Relaxed structures from a DFT study of MoCl5 adsorbed on β-Si3N4(0001) with 6.0 OH and 6.0 NH per nm²

They can include metastable forms and reference structures, such as a clean host or a free molecule. Learned potentials proposed many of the starting structures, and made any amorphous part.

A slab (Cl5H36MoN60O9Si45, net moment 1 μB), relaxed in r2SCAN+rVV10 with the first 60 atoms held:
156
Lattice="13.1581 0 0 -6.5791 11.3953 0 0 0 29" pbc="T T F"
H 10.907 0.976 5
H 6.859 1.361 5
H 1.971 1.461 5
H 4.328 4.775 5
H 0.28 5.159 5
H 8.55 5.26 5
H -2.251 8.573 5
H 6.859 8.957 5
H 1.971 9.058 5
H 4.546 1.866 5.36
H -0.657 2.727 5.36
H 9.268 3.005 5.359
H -2.033 5.664 5.36
H 5.922 6.525 5.36
H 2.689 6.803 5.359
H 4.546 9.463 5.36
H -0.657 10.323 5.36
H -3.89 10.602 5.359
N 8.772 0 6.197
Si 10.487 0.212 6.197
Si 7.731 1.379 6.197
Si 1.52 2.207 6.197
N -0.203 2.392 6.197
N 4.609 2.426 6.197
N 8.752 2.779 6.197
N 2.193 3.798 6.197
Si 3.908 4.011 6.197
Si 1.152 5.177 6.197
Si 8.099 6.006 6.197
N -1.97 6.225 6.197
N 6.376 6.191 6.197
N 2.173 6.577 6.197
N -4.386 7.597 6.197
Si -2.672 7.809 6.197
Si 7.731 8.975 6.197
Si 1.52 9.804 6.197
N -0.203 9.989 6.197
N 4.609 10.023 6.197
N -4.406 10.375 6.197
N 4.386 0 7.649
N 10.985 1.02 7.649
N 1.97 1.372 7.649
N 6.782 1.406 7.649
Si 5.059 1.591 7.649
Si -1.152 2.42 7.649
Si 9.251 3.586 7.649
N -2.193 3.799 7.649
N 4.406 4.818 7.649
N 0.203 5.205 7.649
N 8.549 5.171 7.649
Si -1.52 5.389 7.649
Si 5.427 6.218 7.649
Si 2.672 7.384 7.649
N 4.386 7.597 7.649
N -2.173 8.617 7.649
N 1.97 8.969 7.649
N 6.782 9.003 7.649
Si 5.059 9.188 7.649
Si -1.152 10.017 7.649
Si -3.908 11.183 7.649
N 8.765 0 9.103
Si 10.482 0.205 9.098
Si 7.739 1.391 9.099
Si 1.504 2.211 9.1
N -0.216 2.383 9.101
N 4.61 2.405 9.104
N 8.76 2.792 9.098
N 2.197 3.793 9.121
Si 3.917 3.999 9.098
Si 1.165 5.188 9.1
Si 8.085 6.002 9.097
N -1.961 6.214 9.101
N 6.362 6.199 9.095
N 2.191 6.587 9.098
N 8.77 7.594 9.103
Si -2.669 7.797 9.092
Si 7.736 8.973 9.093
Si 1.505 9.807 9.097
N -0.224 9.995 9.1
N 4.62 10.016 9.1
N -4.398 10.389 9.115
N 10.954 1.017 10.54
N 4.418 4.806 10.539
N 0.228 5.205 10.546
N 8.536 5.17 10.54
N -2.22 8.641 10.532
N 1.948 8.976 10.541
N 6.797 9.011 10.544
Si -3.887 11.23 10.532
N 1.957 1.38 10.576
N 6.797 1.426 10.551
Si 5.087 1.605 10.577
Si -1.173 2.397 10.562
Si 9.251 3.599 10.565
N -2.19 3.792 10.64
Si -1.492 5.376 10.56
Si 5.42 6.216 10.559
Si 2.671 7.41 10.562
Si 5.067 9.206 10.574
Si -1.157 10.001 10.566
N 4.388 0.005 10.69
N 4.392 7.609 10.663
N -0.156 2.393 11.934
N 6.448 6.235 11.939
N -1.965 6.271 11.918
Si 10.46 0.243 12.018
Si 7.728 1.36 12.021
Si 1.523 2.267 12.016
N 4.575 2.479 11.963
N 8.741 2.745 11.975
Si 3.899 4.051 12.014
Si 1.138 5.184 12.02
Si 8.153 6 12.011
N 2.176 6.542 11.954
Si -2.654 7.798 11.991
Si 7.67 8.841 12.009
Si 1.548 9.812 12.014
N -0.163 9.997 11.963
N 4.6 10.1 11.951
N 8.761 0.002 12.098
N 2.201 3.826 12.144
N -4.353 7.595 12.077
N -4.466 10.361 12.059
H 2.921 6.492 12.648
H -4.99 11.069 12.597
H 4.284 1.876 12.728
H 9.492 2.687 12.663
H 6.092 6.844 12.673
H -3.657 10.184 12.68
H -0.486 10.67 12.658
H -0.63 2.683 12.782
H -1.745 5.822 12.802
H 4.454 9.513 12.766
O 10.848 1.161 13.307
O 6.784 1.27 13.349
H 8.431 4.269 13.319
O 4.348 4.951 13.297
O 0.146 5.245 13.305
H 5.288 5.175 13.294
H 1.802 8.076 13.333
O -2.25 8.666 13.301
O 6.715 8.776 13.303
H -1.324 8.947 13.313
O 2.052 9.01 13.338
O 1.954 1.405 13.355
O 8.607 5.22 13.357
H 6.169 1.991 13.514
H 11.585 0.885 13.878
H 6.667 9.521 13.938
H 0.378 4.661 14.051
Cl 6.579 11.233 15.017
Cl -3.193 10.822 15.097
Mo 1.996 1.269 15.259
Cl 3.804 2.676 15.406
Cl 0.442 3.083 15.385
Cl 1.778 1.018 17.494

A slab (Cl5H36MoN60O9Si45, net moment 1 μB), relaxed in r2SCAN+rVV10 with the first 60 atoms held:
156
Lattice="13.1581 0 0 -6.5791 11.3953 0 0 0 29" pbc="T T F"
H 10.907 0.976 5
H 6.859 1.361 5
H 1.971 1.461 5
H 4.328 4.775 5
H 0.28 5.159 5
H 8.55 5.26 5
H -2.251 8.573 5
H 6.859 8.957 5
H 1.971 9.058 5
H 4.546 1.866 5.36
H -0.657 2.727 5.36
H 9.268 3.005 5.359
H -2.033 5.664 5.36
H 5.922 6.525 5.36
H 2.689 6.803 5.359
H 4.546 9.463 5.36
H -0.657 10.323 5.36
H -3.89 10.602 5.359
N 8.772 0 6.197
Si 10.487 0.212 6.197
Si 7.731 1.379 6.197
Si 1.52 2.207 6.197
N -0.203 2.392 6.197
N 4.609 2.426 6.197
N 8.752 2.779 6.197
N 2.193 3.798 6.197
Si 3.908 4.011 6.197
Si 1.152 5.177 6.197
Si 8.099 6.006 6.197
N -1.97 6.225 6.197
N 6.376 6.191 6.197
N 2.173 6.577 6.197
N -4.386 7.597 6.197
Si -2.672 7.809 6.197
Si 7.731 8.975 6.197
Si 1.52 9.804 6.197
N -0.203 9.989 6.197
N 4.609 10.023 6.197
N -4.406 10.375 6.197
N 4.386 0 7.649
N 10.985 1.02 7.649
N 1.97 1.372 7.649
N 6.782 1.406 7.649
Si 5.059 1.591 7.649
Si -1.152 2.42 7.649
Si 9.251 3.586 7.649
N -2.193 3.799 7.649
N 4.406 4.818 7.649
N 0.203 5.205 7.649
N 8.549 5.171 7.649
Si -1.52 5.389 7.649
Si 5.427 6.218 7.649
Si 2.672 7.384 7.649
N 4.386 7.597 7.649
N -2.173 8.617 7.649
N 1.97 8.969 7.649
N 6.782 9.003 7.649
Si 5.059 9.188 7.649
Si -1.152 10.017 7.649
Si -3.908 11.183 7.649
N 8.771 0.003 9.111
Si 10.489 0.203 9.099
Si 7.737 1.389 9.096
Si 1.512 2.208 9.1
N -0.217 2.397 9.102
N 4.613 2.405 9.099
N 8.762 2.788 9.094
N 2.194 3.801 9.126
Si 3.917 3.993 9.1
Si 1.161 5.189 9.099
Si 8.08 6.009 9.093
N -1.966 6.206 9.104
N 6.355 6.196 9.099
N 2.179 6.593 9.1
N 8.769 7.596 9.112
Si -2.67 7.797 9.1
Si 7.74 8.989 9.096
Si 1.509 9.808 9.098
N -0.219 9.981 9.104
N 4.619 10.014 9.1
N -4.393 10.388 9.1
N 1.983 1.388 10.543
N 6.795 1.423 10.544
N 4.418 4.789 10.549
N 8.521 5.171 10.54
N 1.978 8.992 10.544
N 6.8 9.025 10.546
N 10.983 1.006 10.555
Si 5.074 1.573 10.562
Si -1.153 2.404 10.57
Si 9.238 3.598 10.555
N 0.215 5.211 10.558
Si -1.507 5.371 10.557
Si 5.402 6.208 10.557
Si 2.663 7.411 10.561
N -2.174 8.581 10.559
Si 5.08 9.189 10.562
Si -1.153 9.979 10.578
Si -3.903 11.2 10.562
N 10.957 3.793 10.658
N 4.384 7.605 10.655
N -2.183 11.376 10.664
N -0.137 2.393 11.934
N 2.168 6.521 11.932
Si 10.467 0.224 12.003
Si 7.718 1.347 12.01
Si 1.546 2.207 12.021
N 4.561 2.432 11.958
N 8.744 2.732 11.959
Si 3.909 4.019 12.026
Si 1.176 5.149 12.001
Si 8.095 6.009 11.999
N -1.989 6.224 12.004
N 6.399 6.228 11.959
Si -2.688 7.816 12.027
Si 7.739 8.946 12.006
Si 1.547 9.804 12.018
N -0.14 9.955 11.957
N 4.578 10.049 11.977
N -4.395 10.319 11.961
N 8.774 0.001 12.12
N 8.77 7.576 12.111
N 2.202 3.797 12.189
H 4.117 1.812 12.635
H 9.52 2.656 12.614
H -2.544 5.607 12.604
H 6.098 6.941 12.623
H 4.117 9.419 12.634
H -3.646 10.266 12.649
H 2.777 6.659 12.732
H -0.621 2.498 12.82
H -0.577 10.379 12.767
H -0.698 5.807 12.948
H 8.411 4.212 13.196
H 5.35 5.179 13.172
H 6.047 9.559 13.24
H 1.836 0.434 13.27
O 10.951 1.136 13.291
O 6.776 1.329 13.339
O 2.073 1.372 13.32
H 6.048 1.967 13.286
O 4.449 4.841 13.319
O 8.591 5.162 13.3
O 0.11 5.291 13.294
O -2.297 8.707 13.329
O 6.763 8.907 13.315
O 2.153 9.037 13.327
H 1.58 8.43 13.819
H -1.566 8.429 13.903
H 10.532 0.912 14.127
Cl -2.156 5.303 15.189
Cl 2.344 5.569 15.256
Cl -0.006 7.741 15.289
Cl 0.258 3.045 15.467
Mo 0.108 5.328 15.508
Cl -0.008 5.44 17.74
